Relaxed point defects in PdSi (Pnma)

Each is one defect in a periodic cell, named by the atoms that it adds and removes. Nearby atoms may have rearranged, and its site needn't be the most stable one. Unless it was free, the lattice is the bulk crystal's, which may come from another functional.

P in place of one Pd atom (PPd31Si32), relaxed in r2SCAN:
64
Lattice="-5.582 6.9017 -6.1317 5.582 6.9017 -6.1317 0 13.8034 -24.5268" pbc="T T T"
Si 0.991 24.993 -33.293
Pd -2.828 23.286 -32.59
Pd 2.793 23.264 -32.565
Pd -0.019 23.293 -31.847
Si -1.851 21.57 -31.111
Si 4.001 21.57 -31.097
Pd -0.015 21.57 -29.511
Si -1.004 19.874 -28.05
Si 4.642 19.721 -27.954
Si 0.983 18.196 -27.204
Si 0.964 21.57 -27.184
Pd -2.821 19.831 -26.428
Pd 2.786 19.883 -26.412
Pd -0.019 16.499 -25.775
Pd -0.018 19.865 -25.712
Si -1.805 18.1 -24.976
Si 3.753 18.095 -24.97
Si -3.749 16.353 -24.121
Si 1.803 16.478 -24.142
Pd 0.031 18.157 -23.373
P -0.09 14.668 -22.837
Pd -2.763 14.668 -22.687
Pd 2.683 14.668 -22.701
Si 4.578 16.365 -21.918
Si -0.94 16.516 -21.822
Si 1.042 14.668 -20.76
Pd -2.796 16.355 -20.281
Pd 2.761 16.408 -20.296
Pd -0.015 12.866 -19.507
Pd -0.015 16.471 -19.507
Si -1.781 14.668 -18.824
Si 3.764 14.668 -18.845
Si -3.772 12.958 -17.953
Si 1.829 12.912 -17.926
Pd 0.031 11.154 -17.241
Pd 0.033 14.668 -17.218
Pd -2.765 11.237 -16.497
Pd 2.828 11.16 -16.512
Si -0.964 12.915 -15.81
Si 0.983 11.14 -14.941
Si -4.591 11.245 -14.898
Si 0.953 14.668 -14.87
Pd -2.789 12.975 -14.17
Pd 2.754 12.953 -14.195
Pd -0.019 12.838 -13.512
Pd -0.018 9.472 -13.449
Si -1.805 11.237 -12.713
Si 3.753 11.242 -12.706
Si -3.753 9.523 -11.794
Si 1.81 9.477 -11.821
Pd 0.018 7.766 -11.102
Pd 0.031 11.179 -11.11
Pd -2.777 7.767 -10.374
Pd 2.821 7.767 -10.373
Si -0.983 6.057 -9.646
Si -0.983 9.476 -9.646
Si 0.993 7.767 -8.754
Pd -0.019 6.044 -7.32
Si -3.779 5.957 -5.747
Si 1.833 6.082 -5.726
Pd 0.031 4.38 -4.978
Pd -2.765 4.296 -4.233
Pd 2.828 4.374 -4.248
Si -0.964 2.618 -3.547

P in place of one Si atom (PPd32Si31), relaxed in r2SCAN:
64
Lattice="-5.582 6.9017 -6.1317 5.582 6.9017 -6.1317 0 13.8034 -24.5268" pbc="T T T"
Si 0.972 25.002 -33.281
Pd -2.806 23.299 -32.552
Pd 2.774 23.288 -32.552
Pd -0.02 23.278 -31.821
Si -1.818 21.568 -31.094
Si 3.773 21.568 -31.095
Pd 0.016 21.568 -29.481
Si -0.978 19.832 -28.033
Si 4.592 19.83 -28.041
Si 0.98 18.118 -27.15
Si 0.977 21.568 -27.154
Pd -2.815 19.816 -26.416
Pd 2.774 19.845 -26.426
Pd -0.016 16.394 -25.696
Pd -0.017 19.847 -25.697
Si -1.812 18.115 -24.971
Si 3.786 18.128 -24.976
Si -3.768 16.392 -24.079
Si 1.82 16.397 -24.094
Pd 0.008 14.666 -23.36
Pd 0.022 18.11 -23.362
Pd -2.767 14.666 -22.626
Pd 2.801 14.666 -22.635
Si -0.99 16.403 -21.909
P 0.98 14.666 -21.036
Pd -2.808 16.389 -20.294
Pd 2.767 16.418 -20.284
Pd -0.031 12.938 -19.562
Pd -0.031 16.394 -19.562
Si -1.823 14.666 -18.827
Si 3.768 14.666 -18.843
Si -3.771 12.942 -17.953
Si 1.809 12.947 -17.95
Pd 0.022 11.217 -17.229
Pd 0.018 14.666 -17.225
Pd -2.772 11.223 -16.502
Pd 2.812 11.226 -16.499
Si -0.978 9.5 -15.77
Si -0.976 12.94 -15.769
Si -4.61 11.232 -14.886
Si 0.98 11.214 -14.887
Si 0.981 14.666 -14.886
Pd -2.808 12.946 -14.157
Pd 2.776 12.935 -14.157
Pd -0.017 9.485 -13.434
Pd -0.016 12.938 -13.433
Si -1.812 11.217 -12.708
Si 3.786 11.204 -12.713
Si -3.773 9.483 -11.818
Si 1.811 9.488 -11.821
Pd 0.019 7.764 -11.097
Pd 0.022 11.222 -11.098
Pd -2.767 7.764 -10.362
Pd 2.808 7.764 -10.363
Si -0.972 6.038 -9.639
Si -0.972 9.49 -9.639
Si 0.978 7.764 -8.758
Pd -0.02 6.054 -7.294
Si -3.762 6.033 -5.699
Si 1.814 6.039 -5.684
Pd 0.022 4.312 -4.965
Pd -2.772 4.306 -4.239
Pd 2.812 4.302 -4.235
Si -0.976 2.589 -3.505
